Relaxed structures from a DFT study of these cases:
- the reaction O-H* + MoOCl4 → O-MoOCl3* + HCl at a full inhibitor layer of bis(dimethylamino)dimethylsilane (bound by SiMe2(NMe2)2 + H* → SiC4H12N* + C2H7N; 1.8 per nm²), less one molecule per cell, on amorphous Al2O3 with 7.2 OH per nm²
- MoOCl4 adsorbed on a full inhibitor layer of bis(dimethylamino)dimethylsilane (bound by SiMe2(NMe2)2 + H* → SiC4H12N* + C2H7N; 1.8 per nm²), less one molecule per cell, on amorphous Al2O3 with 7.2 OH per nm²
- the reaction O-[C4H12NSi]* + MoOCl4 → O-MoOCl3* + [C4H12NSi]Cl at a full inhibitor layer of bis(dimethylamino)dimethylsilane (bound by SiMe2(NMe2)2 + H* → SiC4H12N* + C2H7N; 1.8 per nm²), less one molecule per cell, on amorphous Al2O3 with 7.2 OH per nm²
- MoOCl4 adsorbed on a full inhibitor layer of bis(dimethylamino)dimethylsilane (bound by SiMe2(NMe2)2 + H* → SiC4H12N* + C2H7N; 1.8 per nm²) on amorphous Al2O3 with 7.2 OH per nm²
- the reaction O-H* + MoOCl4 → O-MoOCl3* + HCl at a full inhibitor layer of bis(dimethylamino)dimethylsilane (bound by SiMe2(NMe2)2 + H* → SiC4H12N* + C2H7N; 1.8 per nm²) on amorphous Al2O3 with 7.2 OH per nm²
- the reaction O-[C4H12NSi]* + MoOCl4 → O-MoCl4(O[C4H12NSi])* at a full inhibitor layer of bis(dimethylamino)dimethylsilane (bound by SiMe2(NMe2)2 + H* → SiC4H12N* + C2H7N; 1.8 per nm²) on amorphous Al2O3 with 7.2 OH per nm²

They can include metastable forms and reference structures, such as a clean host or a free molecule. Learned potentials proposed many of the starting structures, and made any amorphous part.

A slab (Al36C8Cl4H36MoN2O62Si2), relaxed in r2SCAN+rVV10 with the first 52 atoms held:
151
Lattice="10.3634 0 0 -0.0736 10.699 0 0 0 30" pbc="T T F"
H 0.559 4.656 6
H 9.607 0.713 6.199
H 5.632 10.403 6.731
O 0.467 5.129 6.829
O 9.748 10.666 6.761
H 9.216 6.821 7.071
O 5.081 10.394 7.52
H 5.85 3.325 7.611
H 1.074 0.032 7.696
O 8.667 6.339 7.703
O 9.895 2.857 7.856
O 7.309 9.059 7.923
O 7.394 1.112 8.008
O 5.21 2.731 8.013
O 2.407 3.369 8.13
Al 9.449 4.684 8.081
Al 1.776 5.05 8.104
O 2.843 6.349 8.106
Al 8.641 10.293 8.097
O 1.708 0.529 8.281
Al 1.059 2.227 8.485
Al 5.694 1.061 8.626
O 7.882 4.029 8.639
O 9.609 8.793 8.656
Al 8.473 2.212 8.85
Al 5.698 9.097 8.78
Al 8.071 7.672 8.858
O 3.776 9.044 9.201
Al 3.864 3.176 9.336
O 0.419 4.942 9.326
O 9.387 0.712 9.424
Al 3.141 7.388 9.432
O 4.031 1.361 9.509
O 6.329 7.542 9.528
Al 2.936 10.63 9.5
O 5.972 10.427 9.972
Al 6.879 4.149 10.114
O 0.801 2.328 10.245
O 5.134 4.168 10.174
Al 10.305 8.272 10.16
O 1.593 7.613 10.329
O 9.011 7.104 10.36
O 7.605 2.534 10.503
O 2.728 4.054 10.619
Al 0.226 0.58 10.739
O 4.096 6.629 10.674
Al 0.954 4.024 10.781
O 1.936 10.629 10.955
O 7.274 5.504 11.122
Al 5.875 6.843 11.183
O 9.971 9.604 11.252
Al 4.009 4.947 11.604
Al 5.883 10.117 11.635
Al 8.895 5.934 11.699
O 10.078 4.573 11.959
Al 8.012 1.804 12.095
Al 1.991 7.278 12.085
O 9.733 1.311 12.204
O 6.362 8.452 12.194
O 4.39 10.552 12.482
O 6.895 0.519 12.592
O 2.481 5.649 12.59
O 5.237 5.967 12.617
O 0.28 7.445 12.674
Al 2.554 10.412 12.694
O 4.477 3.585 12.779
Al 10.113 9.16 12.908
O 2.74 8.541 13.061
O 2.285 1.492 13.231
O 7.582 3.09 13.193
O 8.635 5.943 13.508
O 0.898 10.268 13.534
Al 0.409 1.259 13.72
Al 3.501 2.543 13.799
Al 5.985 3.366 13.774
Al 9.743 4.391 13.83
Al 7.072 8.55 13.865
Al 5.351 0.237 14.026
O 8.816 8.638 13.95
O 0.137 2.898 14.345
Al 2.268 5.43 14.331
Al 5.125 6.19 14.313
O 5.072 1.914 14.477
Al 9.953 7.076 14.459
O 0.569 5.552 14.577
O 6.494 7.18 14.782
O 6.596 10.007 14.835
O 9.36 0.851 14.922
O 2.838 3.825 14.867
O 6.027 4.754 14.904
O 3.498 6.623 14.874
O 3.803 10.05 14.862
Al 2.819 8.387 14.952
Al 7.635 5.668 15.061
O 0.956 8.107 15.153
O 8.613 4.183 15.354
Al 9.197 2.524 15.624
H 2.376 3.469 15.654
H 3.547 10.446 15.718
Al 8.028 10.654 15.716
O 8.841 6.769 15.938
H 0.813 8.435 16.051
H 8.564 7.616 16.349
O 7.637 1.594 16.511
Cl 2.152 1.239 16.56
O 2.891 8.541 16.709
H 5.38 3.646 16.772
O 8.457 9.404 16.837
H 4.417 2.205 17.098
O 10.011 2.643 17.235
H 5.723 7.728 17.419
C 5.198 2.854 17.5
H 8.236 4.507 17.533
H 9.085 9.647 17.528
H 4.848 6.197 17.612
Cl 1.997 4.409 17.744
Si 6.716 1.898 17.838
H 0.556 7.711 17.876
C 5.023 7.182 18.06
Si 3.393 8.111 18.172
H 6.171 10.227 18.232
H 4.784 3.292 18.411
H 6.744 4.894 18.45
Mo 0.87 2.534 18.535
C 7.749 4.479 18.506
H 3.863 10.497 18.722
C 6.585 0.363 18.848
N 2.241 7.04 18.925
C 0.83 7.351 18.868
H 8.638 2.743 19.041
N 7.668 3.066 18.977
H 5.505 7.043 19.031
Cl 0.089 0.328 19.082
H 0.24 6.446 19.054
H 7.563 0.085 19.249
H 8.345 5.048 19.218
C 3.524 9.614 19.26
H 0.526 8.116 19.603
H 2.528 9.858 19.639
H 5.873 0.475 19.665
O 0.005 3.258 19.799
Cl 2.777 2.098 19.861
H 4.176 9.458 20.123
H 3.652 6.154 20.201
C 2.6 6.447 20.198
C 7.137 3.024 20.37
H 6.08 3.285 20.363
H 2.01 5.541 20.379
H 7.27 2.027 20.779
H 7.695 3.741 20.971
H 2.433 7.131 21.046

A slab (Al36C8Cl4H36MoN2O62Si2), relaxed in r2SCAN+rVV10 with the first 52 atoms held:
151
Lattice="10.3634 0 0 -0.0736 10.699 0 0 0 30" pbc="T T F"
H 0.559 4.656 6
H 9.607 0.713 6.199
H 5.632 10.403 6.731
O 0.467 5.129 6.829
O 9.748 10.666 6.761
H 9.216 6.821 7.071
O 5.081 10.394 7.52
H 5.85 3.325 7.611
H 1.074 0.032 7.696
O 8.667 6.339 7.703
O 9.895 2.857 7.856
O 7.309 9.059 7.923
O 7.394 1.112 8.008
O 5.21 2.731 8.013
O 2.407 3.369 8.13
Al 9.449 4.684 8.081
Al 1.776 5.05 8.104
O 2.843 6.349 8.106
Al 8.641 10.293 8.097
O 1.708 0.529 8.281
Al 1.059 2.227 8.485
Al 5.694 1.061 8.626
O 7.882 4.029 8.639
O 9.609 8.793 8.656
Al 8.473 2.212 8.85
Al 5.698 9.097 8.78
Al 8.071 7.672 8.858
O 3.776 9.044 9.201
Al 3.864 3.176 9.336
O 0.419 4.942 9.326
O 9.387 0.712 9.424
Al 3.141 7.388 9.432
O 4.031 1.361 9.509
O 6.329 7.542 9.528
Al 2.936 10.63 9.5
O 5.972 10.427 9.972
Al 6.879 4.149 10.114
O 0.801 2.328 10.245
O 5.134 4.168 10.174
Al 10.305 8.272 10.16
O 1.593 7.613 10.329
O 9.011 7.104 10.36
O 7.605 2.534 10.503
O 2.728 4.054 10.619
Al 0.226 0.58 10.739
O 4.096 6.629 10.674
Al 0.954 4.024 10.781
O 1.936 10.629 10.955
O 7.274 5.504 11.122
Al 5.875 6.843 11.183
O 9.971 9.604 11.252
Al 4.009 4.947 11.604
Al 5.88 10.116 11.64
Al 8.892 5.933 11.703
O 10.056 4.545 11.953
Al 8.008 1.812 12.088
Al 1.991 7.263 12.083
O 9.738 1.327 12.212
O 6.368 8.452 12.203
O 4.384 10.538 12.497
O 6.88 0.547 12.581
O 2.474 5.642 12.568
O 5.237 5.969 12.616
O 0.273 7.418 12.664
Al 2.55 10.397 12.691
O 4.507 3.568 12.761
Al 10.099 9.119 12.895
O 2.725 8.535 13.066
O 7.621 3.117 13.175
O 2.307 1.426 13.327
O 8.616 5.92 13.511
O 0.871 10.23 13.538
Al 0.39 1.209 13.713
Al 3.492 2.589 13.826
Al 6.006 3.343 13.771
Al 9.68 4.362 13.812
Al 7.068 8.522 13.888
O 8.817 8.602 13.943
Al 5.359 0.24 14.034
O 0.313 2.919 14.334
Al 2.272 5.35 14.316
Al 5.131 6.152 14.318
O 5.073 1.916 14.487
O 0.552 5.515 14.541
Al 9.961 7.043 14.461
H 1.251 3.248 14.654
O 2.638 3.736 14.813
O 6.49 7.153 14.809
O 6.63 10.014 14.811
O 9.39 0.939 14.936
O 6.044 4.722 14.902
O 3.492 6.569 14.856
Al 2.843 8.328 14.935
O 3.896 9.976 14.899
Al 7.64 5.623 15.091
O 0.973 8.065 15.199
O 8.647 4.125 15.332
Al 8.05 10.671 15.698
Al 9.142 2.512 15.886
O 8.852 6.734 15.942
H 3.917 10.067 15.867
H 0.755 8.376 16.103
H 8.546 7.587 16.324
O 7.629 1.54 16.517
O 3.104 8.501 16.689
O 8.505 9.385 16.766
H 4.518 1.396 16.889
H 1.04 6.023 17.198
H 9.385 9.374 17.166
H 1.679 10.648 17.214
O 10.112 2.553 17.307
H 0.453 3.194 17.409
H 4.527 3.632 17.465
H 5.364 5.187 17.508
H 2.697 5.55 17.614
H 5.167 10.627 17.593
C 5.088 1.004 17.733
Si 6.739 1.835 17.913
C 1.851 6.173 17.918
C 5.258 4.22 18.018
Si 2.379 7.96 18.021
N 6.533 3.546 18.096
N 0.887 8.93 18.149
C 1.146 10.375 18.127
H 0.289 0.25 18.155
H 7.703 5.296 18.177
H 4.49 1.13 18.639
H 8.523 3.827 18.709
C 7.567 4.348 18.717
H 1.507 5.806 18.887
H 1.823 0 18.987
O 2.128 2.885 19.037
H 4.856 4.431 19.022
H 7.773 0.054 19.225
C 7.705 1.141 19.33
H 8.722 1.537 19.349
H 10.177 7.503 19.268
C 0.04 8.569 19.29
H 9.458 9.119 19.259
H 4.386 7.654 19.403
C 3.472 8.248 19.501
H 3.769 9.296 19.583
H 7.307 4.602 19.756
H 7.227 1.36 20.288
H 0.52 8.809 20.25
H 2.994 7.955 20.438
Mo 1.975 3.002 20.681
Cl 0.115 4.343 20.93
Cl 0.658 1.25 21.347
Cl 3.22 4.843 21.265
Cl 3.771 1.74 21.403

A slab (Al36C8Cl4H36MoN2O62Si2), relaxed in r2SCAN+rVV10 with the first 52 atoms held:
151
Lattice="10.3634 0 0 -0.0736 10.699 0 0 0 30" pbc="T T F"
H 0.559 4.656 6
H 9.607 0.713 6.199
H 5.632 10.403 6.731
O 0.467 5.129 6.829
O 9.748 10.666 6.761
H 9.216 6.821 7.071
O 5.081 10.394 7.52
H 5.85 3.325 7.611
H 1.074 0.032 7.696
O 8.667 6.339 7.703
O 9.895 2.857 7.856
O 7.309 9.059 7.923
O 7.394 1.112 8.008
O 5.21 2.731 8.013
O 2.407 3.369 8.13
Al 9.449 4.684 8.081
Al 1.776 5.05 8.104
O 2.843 6.349 8.106
Al 8.641 10.293 8.097
O 1.708 0.529 8.281
Al 1.059 2.227 8.485
Al 5.694 1.061 8.626
O 7.882 4.029 8.639
O 9.609 8.793 8.656
Al 8.473 2.212 8.85
Al 5.698 9.097 8.78
Al 8.071 7.672 8.858
O 3.776 9.044 9.201
Al 3.864 3.176 9.336
O 0.419 4.942 9.326
O 9.387 0.712 9.424
Al 3.141 7.388 9.432
O 4.031 1.361 9.509
O 6.329 7.542 9.528
Al 2.936 10.63 9.5
O 5.972 10.427 9.972
Al 6.879 4.149 10.114
O 0.801 2.328 10.245
O 5.134 4.168 10.174
Al 10.305 8.272 10.16
O 1.593 7.613 10.329
O 9.011 7.104 10.36
O 7.605 2.534 10.503
O 2.728 4.054 10.619
Al 0.226 0.58 10.739
O 4.096 6.629 10.674
Al 0.954 4.024 10.781
O 1.936 10.629 10.955
O 7.274 5.504 11.122
Al 5.875 6.843 11.183
O 9.971 9.604 11.252
Al 4.009 4.947 11.604
Al 5.881 10.119 11.642
Al 8.893 5.932 11.702
O 10.055 4.542 11.953
Al 8.013 1.812 12.086
Al 1.991 7.263 12.084
O 9.741 1.327 12.213
O 6.366 8.453 12.204
O 4.383 10.533 12.507
O 6.884 0.549 12.579
O 2.475 5.643 12.568
O 5.236 5.968 12.614
O 0.271 7.415 12.661
Al 2.545 10.395 12.691
O 4.511 3.562 12.757
Al 10.096 9.117 12.895
O 2.721 8.536 13.07
O 7.634 3.119 13.175
O 2.308 1.424 13.331
O 8.614 5.915 13.512
O 0.868 10.228 13.539
Al 0.388 1.207 13.717
Al 3.494 2.588 13.825
Al 6.011 3.337 13.763
Al 9.673 4.351 13.811
Al 7.065 8.522 13.889
O 8.813 8.596 13.939
Al 5.347 0.234 14.044
O 0.315 2.915 14.343
Al 2.271 5.35 14.315
Al 5.131 6.152 14.315
O 5.075 1.915 14.491
O 0.548 5.508 14.534
Al 9.958 7.037 14.456
H 1.253 3.247 14.657
O 2.645 3.738 14.812
O 6.49 7.152 14.811
O 6.626 10.016 14.81
O 9.385 0.941 14.938
O 6.049 4.72 14.886
O 3.493 6.571 14.855
Al 2.833 8.328 14.944
O 3.891 9.966 14.917
Al 7.642 5.621 15.088
O 0.965 8.058 15.197
O 8.65 4.122 15.345
Al 8.04 10.681 15.699
Al 9.156 2.511 15.904
O 8.852 6.73 15.944
H 3.907 10.07 15.883
H 0.756 8.344 16.112
H 8.543 7.585 16.319
O 7.636 1.546 16.534
O 3.06 8.491 16.708
O 8.488 9.385 16.758
H 4.519 1.395 16.929
H 1.093 5.873 17.083
H 9.365 9.387 17.159
O 10.136 2.527 17.32
H 4.621 3.669 17.289
H 5.538 5.177 17.318
H 0.496 3.148 17.416
H 2.787 5.464 17.402
H 5.227 10.61 17.532
C 5.118 0.973 17.739
C 1.923 6.017 17.781
Si 6.753 1.828 17.941
C 5.321 4.259 17.879
H 1.764 10.548 17.875
Si 2.366 7.82 18
H 7.839 5.19 18.127
N 6.537 3.531 18.157
N 0.824 8.687 18.206
H 0.07 10.678 18.352
C 0.994 10.112 18.514
H 4.535 1.019 18.661
H 1.641 5.564 18.735
C 7.553 4.354 18.783
H 4.83 4.568 18.812
H 10.033 7.04 18.835
H 8.454 3.777 18.989
O 2.513 2.815 19.109
C 10.238 8.068 19.135
H 9.291 8.615 19.137
H 7.766 0.026 19.234
C 7.727 1.113 19.343
H 8.754 1.483 19.338
H 4.353 7.416 19.389
C 3.463 8.044 19.486
H 3.797 9.08 19.573
H 1.286 10.265 19.563
H 7.179 4.785 19.722
H 0.253 8.068 20.169
H 7.27 1.345 20.308
H 2.968 7.766 20.42
Mo 2.559 2.755 20.763
Cl 4.704 3.456 21.23
Cl 3.308 0.64 21.273
Cl 0.469 1.991 21.321
Cl 1.861 4.834 21.46

A slab (Al36C8Cl4H36MoN2O62Si2), relaxed in r2SCAN+rVV10 with the first 52 atoms held:
151
Lattice="10.3634 0 0 -0.0736 10.699 0 0 0 30" pbc="T T F"
H 0.559 4.656 6
H 9.607 0.713 6.199
H 5.632 10.403 6.731
O 0.467 5.129 6.829
O 9.748 10.666 6.761
H 9.216 6.821 7.071
O 5.081 10.394 7.52
H 5.85 3.325 7.611
H 1.074 0.032 7.696
O 8.667 6.339 7.703
O 9.895 2.857 7.856
O 7.309 9.059 7.923
O 7.394 1.112 8.008
O 5.21 2.731 8.013
O 2.407 3.369 8.13
Al 9.449 4.684 8.081
Al 1.776 5.05 8.104
O 2.843 6.349 8.106
Al 8.641 10.293 8.097
O 1.708 0.529 8.281
Al 1.059 2.227 8.485
Al 5.694 1.061 8.626
O 7.882 4.029 8.639
O 9.609 8.793 8.656
Al 8.473 2.212 8.85
Al 5.698 9.097 8.78
Al 8.071 7.672 8.858
O 3.776 9.044 9.201
Al 3.864 3.176 9.336
O 0.419 4.942 9.326
O 9.387 0.712 9.424
Al 3.141 7.388 9.432
O 4.031 1.361 9.509
O 6.329 7.542 9.528
Al 2.936 10.63 9.5
O 5.972 10.427 9.972
Al 6.879 4.149 10.114
O 0.801 2.328 10.245
O 5.134 4.168 10.174
Al 10.305 8.272 10.16
O 1.593 7.613 10.329
O 9.011 7.104 10.36
O 7.605 2.534 10.503
O 2.728 4.054 10.619
Al 0.226 0.58 10.739
O 4.096 6.629 10.674
Al 0.954 4.024 10.781
O 1.936 10.629 10.955
O 7.274 5.504 11.122
Al 5.875 6.843 11.183
O 9.971 9.604 11.252
Al 4.009 4.947 11.604
Al 5.88 10.118 11.641
Al 8.892 5.933 11.702
O 10.056 4.544 11.955
Al 8.008 1.813 12.088
Al 1.99 7.262 12.084
O 9.74 1.331 12.21
O 6.365 8.452 12.203
O 4.383 10.539 12.498
O 6.883 0.546 12.58
O 2.473 5.641 12.569
O 5.238 5.967 12.617
O 0.272 7.417 12.664
Al 2.549 10.396 12.691
O 4.504 3.569 12.765
Al 10.098 9.119 12.895
O 2.725 8.535 13.065
O 7.618 3.119 13.174
O 2.303 1.428 13.325
O 8.615 5.92 13.511
O 0.872 10.229 13.536
Al 0.391 1.209 13.709
Al 3.489 2.588 13.827
Al 6.004 3.344 13.772
Al 9.679 4.363 13.812
Al 7.066 8.523 13.887
O 8.815 8.603 13.943
Al 5.353 0.239 14.037
Al 2.27 5.35 14.317
Al 5.129 6.153 14.319
O 0.308 2.915 14.351
O 5.071 1.918 14.49
O 0.549 5.514 14.54
Al 9.962 7.045 14.465
H 1.254 3.249 14.665
O 2.628 3.733 14.812
O 6.489 7.153 14.808
O 6.626 10.014 14.81
O 9.387 0.933 14.925
O 6.04 4.722 14.908
O 3.49 6.567 14.856
Al 2.838 8.329 14.937
O 3.89 9.981 14.897
Al 7.64 5.624 15.087
O 0.971 8.065 15.202
O 8.644 4.124 15.333
Al 8.053 10.666 15.691
Al 9.165 2.51 15.871
O 8.848 6.732 15.942
H 3.906 10.065 15.866
H 0.757 8.368 16.113
H 8.542 7.586 16.323
O 7.638 1.54 16.518
O 3.11 8.506 16.686
O 8.499 9.382 16.762
H 4.539 1.38 16.893
H 1.069 6.01 17.163
H 9.385 9.36 17.151
H 1.668 10.649 17.242
O 10.102 2.53 17.311
H 0.503 3.093 17.433
H 4.542 3.618 17.506
H 5.372 5.183 17.608
H 2.726 5.549 17.596
H 5.169 10.607 17.609
C 5.103 0.987 17.741
Si 6.76 1.794 17.918
C 1.87 6.164 17.893
Si 2.375 7.956 18.014
N 6.554 3.531 18.107
C 5.274 4.193 18.071
N 0.869 8.903 18.119
C 1.119 10.352 18.137
H 0.256 0.219 18.157
H 7.669 5.309 18.207
H 4.505 1.124 18.646
H 8.581 3.831 18.568
C 7.617 4.324 18.687
H 1.519 5.785 18.855
O 2.149 2.848 18.968
H 1.698 10.662 19.018
H 4.887 4.355 19.089
H 10.155 7.445 19.199
C 0.015 8.512 19.249
H 9.432 9.06 19.223
H 7.797 0.054 19.267
C 7.718 1.141 19.354
H 8.73 1.551 19.38
H 4.371 7.678 19.42
C 3.448 8.259 19.503
H 3.727 9.312 19.59
H 7.437 4.496 19.76
H 0.487 8.728 20.218
H 7.221 1.369 20.3
H 2.961 7.96 20.433
Mo 2.022 3.002 20.614
Cl 0.13 4.32 20.857
Cl 3.238 4.886 21.163
Cl 3.876 1.798 21.325
Cl 0.754 1.251 21.39

A slab (Al36C8Cl3H35MoN2O62Si2), relaxed in r2SCAN+rVV10 with the first 52 atoms held:
149
Lattice="10.3634 0 0 -0.0736 10.699 0 0 0 30" pbc="T T F"
H 0.559 4.656 6
H 9.607 0.713 6.199
H 5.632 10.403 6.731
O 0.467 5.129 6.829
O 9.748 10.666 6.761
H 9.216 6.821 7.071
O 5.081 10.394 7.52
H 5.85 3.325 7.611
H 1.074 0.032 7.696
O 8.667 6.339 7.703
O 9.895 2.857 7.856
O 7.309 9.059 7.923
O 7.394 1.112 8.008
O 5.21 2.731 8.013
O 2.407 3.369 8.13
Al 9.449 4.684 8.081
Al 1.776 5.05 8.104
O 2.843 6.349 8.106
Al 8.641 10.293 8.097
O 1.708 0.529 8.281
Al 1.059 2.227 8.485
Al 5.694 1.061 8.626
O 7.882 4.029 8.639
O 9.609 8.793 8.656
Al 8.473 2.212 8.85
Al 5.698 9.097 8.78
Al 8.071 7.672 8.858
O 3.776 9.044 9.201
Al 3.864 3.176 9.336
O 0.419 4.942 9.326
O 9.387 0.712 9.424
Al 3.141 7.388 9.432
O 4.031 1.361 9.509
O 6.329 7.542 9.528
Al 2.936 10.63 9.5
O 5.972 10.427 9.972
Al 6.879 4.149 10.114
O 0.801 2.328 10.245
O 5.134 4.168 10.174
Al 10.305 8.272 10.16
O 1.593 7.613 10.329
O 9.011 7.104 10.36
O 7.605 2.534 10.503
O 2.728 4.054 10.619
Al 0.226 0.58 10.739
O 4.096 6.629 10.674
Al 0.954 4.024 10.781
O 1.936 10.629 10.955
O 7.274 5.504 11.122
Al 5.875 6.843 11.183
O 9.971 9.604 11.252
Al 4.009 4.947 11.604
Al 5.876 10.107 11.633
Al 8.898 5.927 11.709
O 10.076 4.558 11.959
Al 8.005 1.806 12.091
Al 1.992 7.274 12.082
O 9.723 1.304 12.198
O 6.364 8.451 12.206
O 4.383 10.552 12.48
O 6.877 0.529 12.586
O 2.49 5.651 12.591
O 5.232 5.976 12.626
O 4.5 3.583 12.748
O 0.28 7.426 12.666
Al 2.55 10.409 12.684
Al 10.109 9.139 12.905
O 2.732 8.547 13.058
O 7.602 3.101 13.183
O 2.294 1.464 13.303
O 8.63 5.912 13.522
O 0.892 10.254 13.531
Al 0.37 1.241 13.713
Al 3.53 2.546 13.76
Al 6.005 3.373 13.769
Al 9.722 4.346 13.845
Al 7.08 8.532 13.886
O 8.825 8.605 13.95
Al 5.403 0.244 14.003
Al 2.269 5.434 14.329
Al 5.134 6.185 14.33
O 5.089 1.916 14.437
O 0.14 2.866 14.364
Al 9.952 7.038 14.454
O 0.568 5.513 14.562
O 2.881 3.826 14.846
O 6.502 7.167 14.811
O 6.639 10.012 14.826
O 9.394 0.818 14.946
O 6.028 4.741 14.913
O 3.499 6.631 14.892
Al 2.82 8.388 14.937
O 3.913 10.008 14.868
Al 7.648 5.637 15.11
O 0.977 8.042 15.158
O 8.619 4.145 15.381
Al 9.2 2.493 15.698
H 2.517 3.618 15.733
H 3.856 10.142 15.829
Al 8.05 10.642 15.755
O 8.866 6.746 15.942
H 0.853 8.243 16.096
H 8.597 7.593 16.361
O 7.702 1.545 16.562
O 2.873 8.711 16.684
H 4.983 3.109 16.789
O 8.487 9.337 16.816
H 4.488 1.42 16.872
O 10.266 2.535 17.175
C 5.006 2.214 17.412
H 6.892 4.468 17.394
Cl 2.096 4.386 17.635
H 5.621 7.895 17.559
H 8.823 9.534 17.693
H 4.735 6.393 17.843
Si 6.737 1.777 17.929
H 0.557 8.519 18.025
C 4.899 7.407 18.222
Si 3.283 8.344 18.208
H 4.437 2.426 18.321
H 6.324 10.055 18.343
C 7.039 4.425 18.475
H 0.02 6.911 18.55
H 4.018 0.024 18.712
H 7.852 5.111 18.739
Mo 0.617 2.908 18.756
C 0.672 7.758 18.804
C 6.744 0.211 18.928
N 7.354 3.066 18.887
H 6.115 4.789 18.946
N 2.055 7.346 18.911
H 5.358 7.33 19.21
C 3.35 9.938 19.177
H 2.332 10.321 19.283
H 7.661 10.674 19.317
O 10.047 4.042 19.532
Cl 10.273 0.848 19.587
H 0.297 8.206 19.738
H 6.068 0.317 19.778
H 3.331 6.204 20.124
C 2.31 6.588 20.119
Cl 2.461 2.584 20.153
H 1.638 5.727 20.183
H 3.738 9.78 20.187
C 7.366 2.954 20.34
H 7.728 1.976 20.652
H 6.369 3.116 20.776
H 8.036 3.708 20.761
H 2.159 7.19 21.03

A slab (Al36C8Cl4H36MoN2O62Si2), relaxed in r2SCAN+rVV10 with the first 52 atoms held:
151
Lattice="10.3634 0 0 -0.0736 10.699 0 0 0 30" pbc="T T F"
H 0.559 4.656 6
H 9.607 0.713 6.199
H 5.632 10.403 6.731
O 0.467 5.129 6.829
O 9.748 10.666 6.761
H 9.216 6.821 7.071
O 5.081 10.394 7.52
H 5.85 3.325 7.611
H 1.074 0.032 7.696
O 8.667 6.339 7.703
O 9.895 2.857 7.856
O 7.309 9.059 7.923
O 7.394 1.112 8.008
O 5.21 2.731 8.013
O 2.407 3.369 8.13
Al 9.449 4.684 8.081
Al 1.776 5.05 8.104
O 2.843 6.349 8.106
Al 8.641 10.293 8.097
O 1.708 0.529 8.281
Al 1.059 2.227 8.485
Al 5.694 1.061 8.626
O 7.882 4.029 8.639
O 9.609 8.793 8.656
Al 8.473 2.212 8.85
Al 5.698 9.097 8.78
Al 8.071 7.672 8.858
O 3.776 9.044 9.201
Al 3.864 3.176 9.336
O 0.419 4.942 9.326
O 9.387 0.712 9.424
Al 3.141 7.388 9.432
O 4.031 1.361 9.509
O 6.329 7.542 9.528
Al 2.936 10.63 9.5
O 5.972 10.427 9.972
Al 6.879 4.149 10.114
O 0.801 2.328 10.245
O 5.134 4.168 10.174
Al 10.305 8.272 10.16
O 1.593 7.613 10.329
O 9.011 7.104 10.36
O 7.605 2.534 10.503
O 2.728 4.054 10.619
Al 0.226 0.58 10.739
O 4.096 6.629 10.674
Al 0.954 4.024 10.781
O 1.936 10.629 10.955
O 7.274 5.504 11.122
Al 5.875 6.843 11.183
O 9.971 9.604 11.252
Al 4.009 4.947 11.604
Al 5.879 10.119 11.649
Al 8.894 5.939 11.704
O 10.061 4.558 11.947
Al 8.008 1.815 12.093
Al 1.983 7.255 12.074
O 9.738 1.323 12.207
O 6.373 8.461 12.218
O 6.879 0.547 12.585
O 2.489 5.65 12.577
O 5.233 5.969 12.619
O 0.266 7.409 12.64
O 4.388 10.514 12.559
Al 2.543 10.405 12.675
O 4.517 3.554 12.763
Al 10.103 9.111 12.888
O 2.728 8.54 13.044
O 7.609 3.123 13.167
O 2.33 1.408 13.344
O 8.621 5.918 13.514
O 0.873 10.229 13.523
Al 0.393 1.21 13.709
Al 3.504 2.582 13.844
Al 6.006 3.338 13.78
Al 9.7 4.377 13.809
Al 7.084 8.551 13.911
O 8.833 8.598 13.948
Al 5.38 0.229 14.07
O 0.346 2.939 14.252
Al 2.282 5.346 14.321
Al 5.143 6.165 14.32
O 5.079 1.9 14.513
O 0.57 5.543 14.541
Al 9.952 7.048 14.47
H 1.249 3.248 14.649
O 2.676 3.75 14.81
O 6.496 7.167 14.8
O 6.671 10.057 14.848
O 9.395 0.972 14.927
O 6.048 4.728 14.914
O 3.494 6.602 14.872
Al 2.816 8.318 14.878
O 3.937 9.821 15.034
Al 7.655 5.62 15.094
O 0.972 8.105 15.151
O 8.671 4.114 15.328
Al 8.159 0.026 15.777
H 0.684 8.792 15.783
Al 9.277 2.543 15.916
O 8.848 6.731 15.936
H 4.01 10.033 15.985
H 8.567 7.581 16.345
O 7.872 1.566 16.732
O 2.812 8.258 16.824
O 8.482 9.347 16.751
O 0.153 2.823 17.066
H 2.216 5.636 17.204
Cl 1.133 10.536 17.164
H 5.649 3.474 17.25
H 5.643 5.65 17.253
H 5.074 7.323 17.262
H 4.964 1.875 17.392
H 0.627 2.078 17.44
H 9.157 9.445 17.43
H 2.978 4.086 17.553
C 5.575 2.611 17.916
H 7.44 4.718 17.882
C 5.35 6.481 17.898
C 2.597 5.004 18.008
H 9.196 4.76 18.118
Si 7.271 1.949 18.279
Cl 4.265 10.187 18.324
Mo 2.378 8.757 18.448
H 6.217 6.782 18.487
C 8.237 4.534 18.602
H 1.734 4.743 18.622
Cl 0.326 7.674 18.552
H 5.051 2.914 18.823
H 6.866 10.247 18.772
Si 3.918 5.904 18.931
N 8.186 3.162 19.07
C 7.4 0.394 19.283
H 8.449 0.134 19.45
H 8.099 5.235 19.436
O 3.192 7.428 19.352
H 10.238 3.064 19.547
C 9.258 2.905 20.015
H 6.919 0.504 20.258
H 2.885 3.624 20.26
N 4.406 5.079 20.327
Cl 1.805 10.042 20.314
H 9.219 1.887 20.397
H 6.022 6.375 20.708
H 9.173 3.59 20.869
C 3.671 3.978 20.925
H 4.345 3.135 21.122
C 5.536 5.499 21.137
H 6.28 4.696 21.21
H 3.213 4.27 21.878
H 5.214 5.761 22.152
